Relaxed crystal structures

ZnAl10O16 (Cm), relaxed in r2SCAN:
{"group": "Cm", "cell": {"a": 9.649, "b": 5.657, "c": 9.762, "beta": 109.68}, "sites": [["Zn", "2a", -0.0119, 0, -0.0187], ["Al", "2a", 0.1329, 0, 0.3804], ["Al", "2a", 0.4958, 0, 0.5018], ["Al", "2a", 0.6292, 0, 0.8715], ["Al", "2a", 0.2999, 0, 0.9298], ["Al", "2a", 0.8277, 0, 0.4493], ["Al", "4b", 0.8113, 0.25, 0.6859], ["Al", "2a", 0.5602, 0, 0.1853], ["Al", "4b", 0.3122, 0.2472, 0.1849], ["O", "2a", 0.1997, 0, 0.5695], ["O", "2a", 0.6921, 0, 0.0757], ["O", "2a", 0.4343, 0, 0.3031], ["O", "2a", 0.9176, 0, 0.7803], ["O", "2a", 0.4292, 0, 0.8106], ["O", "4b", 0.2046, 0.2485, 0.82], ["O", "2a", 0.9286, 0, 0.3075], ["O", "4b", 0.6903, 0.2329, 0.3038], ["O", "2a", 0.2049, 0, 0.0724], ["O", "4b", 0.9318, 0.2785, 0.0735], ["O", "2a", 0.6921, 0, 0.5558], ["O", "4b", 0.4188, 0.2486, 0.5509]]}

Bi3Al5O12 (Ia-3d), relaxed in PBE0:
{"group": "Ia-3d", "cell": {"a": 12.249}, "sites": [["Bi", "24c", 0.125, 0, 0.25], ["Al", "16a", 0, 0, 0], ["Al", "24d", 0.375, 0, 0.25], ["O", "96h", 0.0338, 0.0465, 0.6471]]}
